Relaxed structures: Fm-3m YSe(100) on P63mc BeO(11-20)

5 cells of YSe(100) on 4 of BeO(11-20), with [031] along [0001]; the film is strained by +2.6% and −3.8% in the plane and +0.3% along its normal. The learned potential PET-MAD placed the film on the substrate, for up to three pairs of terminations. DFT then relaxed up to 6 Å on each side of the interface, with the rest of the substrate held and the rest of the film rigid, and the same atoms of each slab alone.

The interface (96 Be, 96 O, 25 Se and 25 Y atoms), relaxed in r2SCAN+rVV10:
242
Lattice="8.7324 0 0 0 9.3139 0 0 0 43.2" pbc="T T F"
O 2.756 0.756 6.975
O 7.123 0.756 6.975
O 0.573 3.904 6.975
O 4.939 3.904 6.975
O 2.756 5.413 6.975
O 7.123 5.413 6.975
O 0.573 8.561 6.975
O 4.939 8.561 6.975
Be 4.259 0.61 7.156
Be 8.625 0.61 7.156
Be 2.075 4.052 7.156
Be 6.441 4.052 7.156
Be 4.259 5.266 7.156
Be 8.625 5.266 7.156
Be 2.075 8.709 7.156
Be 6.441 8.709 7.156
Be 2.186 1.57 8.239
Be 6.552 1.57 8.239
Be 0.002 3.09 8.238
Be 4.368 3.09 8.238
Be 2.186 6.227 8.239
Be 6.552 6.227 8.239
Be 0.002 7.746 8.238
Be 4.368 7.746 8.238
O 0.538 1.551 8.271
O 4.904 1.551 8.271
O 2.72 3.109 8.27
O 7.087 3.109 8.27
O 0.538 6.208 8.271
O 4.904 6.208 8.271
O 2.72 7.766 8.27
O 7.087 7.766 8.27
O 2.716 0.781 9.628
Be 4.362 0.772 9.644
O 7.082 0.781 9.628
Be 8.728 0.772 9.644
O 0.533 3.877 9.629
Be 2.179 3.886 9.644
O 4.899 3.877 9.629
Be 6.545 3.886 9.644
O 2.716 5.438 9.628
Be 4.362 5.429 9.644
O 7.082 5.438 9.628
Be 8.728 5.429 9.644
O 0.533 8.534 9.629
Be 2.179 8.543 9.644
O 4.899 8.534 9.629
Be 6.545 8.543 9.644
O 0.533 1.552 10.966
Be 2.183 1.552 10.966
O 4.899 1.552 10.966
Be 6.549 1.552 10.966
Be 0 3.105 10.966
O 2.716 3.105 10.966
Be 4.366 3.105 10.966
O 7.082 3.105 10.966
O 0.533 6.209 10.966
Be 2.183 6.209 10.966
O 4.899 6.209 10.966
Be 6.549 6.209 10.966
Be 0 7.762 10.966
O 2.716 7.762 10.966
Be 4.366 7.762 10.966
O 7.082 7.762 10.966
Be 0 0.776 12.31
O 2.716 0.776 12.31
Be 4.366 0.776 12.31
O 7.082 0.776 12.31
O 0.533 3.881 12.31
Be 2.183 3.881 12.31
O 4.899 3.881 12.31
Be 6.549 3.881 12.31
Be 0 5.433 12.31
O 2.716 5.433 12.31
Be 4.366 5.433 12.31
O 7.082 5.433 12.31
O 0.533 8.538 12.31
Be 2.183 8.538 12.31
O 4.899 8.538 12.31
Be 6.549 8.538 12.31
O 0.533 1.552 13.655
Be 2.183 1.552 13.655
O 4.899 1.552 13.655
Be 6.549 1.552 13.655
Be 0 3.105 13.655
O 2.716 3.105 13.655
Be 4.366 3.105 13.655
O 7.082 3.105 13.655
O 0.533 6.209 13.655
Be 2.183 6.209 13.655
O 4.899 6.209 13.655
Be 6.549 6.209 13.655
Be 0 7.762 13.655
O 2.716 7.762 13.655
Be 4.366 7.762 13.655
O 7.082 7.762 13.655
Be 0 0.776 14.999
O 2.716 0.776 14.999
Be 4.366 0.776 14.999
O 7.082 0.776 14.999
O 0.533 3.881 14.999
Be 2.183 3.881 14.999
O 4.899 3.881 14.999
Be 6.549 3.881 14.999
Be 0 5.433 14.999
O 2.716 5.433 14.999
Be 4.366 5.433 14.999
O 7.082 5.433 14.999
O 0.533 8.538 14.999
Be 2.183 8.538 14.999
O 4.899 8.538 14.999
Be 6.549 8.538 14.999
O 0.533 1.552 16.343
Be 2.183 1.552 16.343
O 4.899 1.552 16.343
Be 6.549 1.552 16.343
Be 0 3.105 16.343
O 2.716 3.105 16.343
Be 4.366 3.105 16.343
O 7.082 3.105 16.343
O 0.533 6.209 16.343
Be 2.183 6.209 16.343
O 4.899 6.209 16.343
Be 6.549 6.209 16.343
Be 0 7.762 16.343
O 2.716 7.762 16.343
Be 4.366 7.762 16.343
O 7.082 7.762 16.343
O 2.72 0.775 17.674
Be 4.368 0.782 17.689
O 7.079 0.777 17.687
Be 8.728 0.777 17.676
O 0.531 3.881 17.689
Be 2.185 3.882 17.691
O 4.903 3.884 17.702
Be 6.549 3.879 17.708
O 2.723 5.431 17.686
Be 4.372 5.434 17.705
O 7.079 5.43 17.7
Be 8.73 5.428 17.689
O 0.534 8.538 17.671
Be 2.185 8.537 17.675
O 4.904 8.539 17.684
Be 6.549 8.535 17.688
O 0.527 1.554 18.995
Be 2.179 1.562 18.993
O 4.896 1.562 19.026
Be 6.539 1.559 19.02
O 2.713 3.116 19.03
Be 4.363 3.115 19.047
Be 8.725 3.103 19.023
O 0.538 6.192 19.023
Be 2.194 6.208 19.014
Be 6.554 6.204 19.044
Be 0.004 7.748 18.988
O 2.727 7.76 18.994
Be 4.374 7.759 19.014
O 7.09 7.756 19.021
O 7.074 3.113 19.071
O 4.908 6.202 19.069
O 2.719 0.78 20.347
O 0.548 8.538 20.331
Be 4.361 0.775 20.404
O 7.071 0.778 20.381
Be 8.723 0.753 20.365
O 0.516 3.872 20.409
Be 2.178 3.895 20.425
Be 0.013 5.411 20.432
O 2.745 5.432 20.404
O 7.088 5.424 20.444
O 4.925 8.547 20.375
Be 6.568 8.549 20.41
Be 2.195 8.561 20.358
O 4.902 3.887 20.462
Be 6.544 3.884 20.494
Be 4.389 5.429 20.485
Be 8.668 7.6 21.444
Be 2.048 1.695 21.465
Be 8.627 2.915 21.55
Be 2.116 6.398 21.506
Be 4.286 7.66 21.519
O 0.551 1.54 21.594
Be 6.415 1.647 21.554
Be 4.234 2.968 21.629
Be 6.508 6.37 21.608
O 2.78 7.768 21.586
O 4.892 1.568 21.68
O 2.703 3.063 21.67
O 0.615 6.247 21.654
O 7.178 7.755 21.663
O 7.105 3.026 21.804
O 4.972 6.292 21.802
Se 6.006 0.041 24.409
Se 4.256 3.74 24.4
Se 7.723 5.645 24.404
Se 0.793 1.892 24.559
Se 2.464 7.471 24.554
Y 6.919 2.874 24.679
Y 5.078 6.522 24.695
Y 3.406 0.936 24.84
Y 1.614 4.68 24.821
Y 8.592 8.431 24.865
Y 5.998 0.027 27.375
Y 0.762 1.893 27.443
Y 4.249 3.759 27.382
Y 7.742 5.614 27.37
Y 2.499 7.479 27.441
Se 6.866 2.822 27.512
Se 5.125 6.548 27.52
Se 3.38 0.961 27.584
Se 1.63 4.688 27.574
Se 8.615 8.411 27.597
Se 5.999 0.029 30.385
Y 3.379 0.96 30.385
Se 0.759 1.892 30.385
Y 6.872 2.823 30.385
Se 4.252 3.755 30.385
Y 1.633 4.686 30.385
Se 7.745 5.617 30.385
Y 5.125 6.549 30.385
Se 2.506 7.48 30.385
Y 8.618 8.412 30.385
Se 3.38 0.958 33.177
Se 6.873 2.821 33.177
Se 1.633 4.683 33.177
Se 5.126 6.546 33.177
Se 8.619 8.409 33.177
Y 6.001 0.024 33.334
Y 0.761 1.887 33.334
Y 4.254 3.75 33.334
Y 7.747 5.613 33.334
Y 2.508 7.475 33.334
Y 3.381 0.961 35.901
Y 6.874 2.824 35.901
Y 1.635 4.687 35.901
Y 5.128 6.55 35.901
Y 8.62 8.412 35.901
Se 6.001 0.031 36.316
Se 0.761 1.894 36.316
Se 4.254 3.757 36.316
Se 7.747 5.619 36.316
Se 2.508 7.482 36.316

The strained slab of Fm-3m YSe(100) alone (25 Se and 25 Y atoms), relaxed in r2SCAN+rVV10:
50
Lattice="8.7324 0 0 0 9.3139 0 0 0 25.6" pbc="T T F"
Se 6.027 0.035 6.77
Se 0.787 1.898 6.77
Se 4.28 3.761 6.77
Se 7.773 5.624 6.77
Se 2.534 7.486 6.77
Y 3.407 0.967 7.271
Y 6.9 2.829 7.271
Y 1.66 4.692 7.271
Y 5.153 6.555 7.271
Y 8.646 8.418 7.271
Y 6.027 0.034 9.756
Y 0.787 1.897 9.756
Y 4.28 3.759 9.756
Y 7.773 5.622 9.756
Y 2.534 7.485 9.756
Se 3.407 0.965 10.012
Se 6.9 2.828 10.012
Se 1.661 4.691 10.012
Se 5.153 6.554 10.012
Se 8.646 8.416 10.012
Se 6.026 0.035 12.806
Y 3.407 0.966 12.806
Se 0.787 1.898 12.806
Y 6.9 2.829 12.806
Se 4.28 3.761 12.806
Y 1.66 4.692 12.806
Se 7.773 5.623 12.806
Y 5.153 6.555 12.806
Se 2.533 7.486 12.806
Y 8.646 8.418 12.806
Se 3.407 0.964 15.598
Se 6.9 2.827 15.598
Se 1.661 4.689 15.598
Se 5.154 6.552 15.598
Se 8.647 8.415 15.598
Y 6.028 0.03 15.754
Y 0.789 1.893 15.754
Y 4.282 3.756 15.754
Y 7.775 5.619 15.754
Y 2.535 7.481 15.754
Y 3.409 0.967 18.322
Y 6.902 2.83 18.322
Y 1.662 4.693 18.322
Y 5.155 6.556 18.322
Y 8.648 8.418 18.322
Se 6.029 0.037 18.736
Se 0.789 1.9 18.736
Se 4.282 3.763 18.736
Se 7.775 5.625 18.736
Se 2.535 7.488 18.736
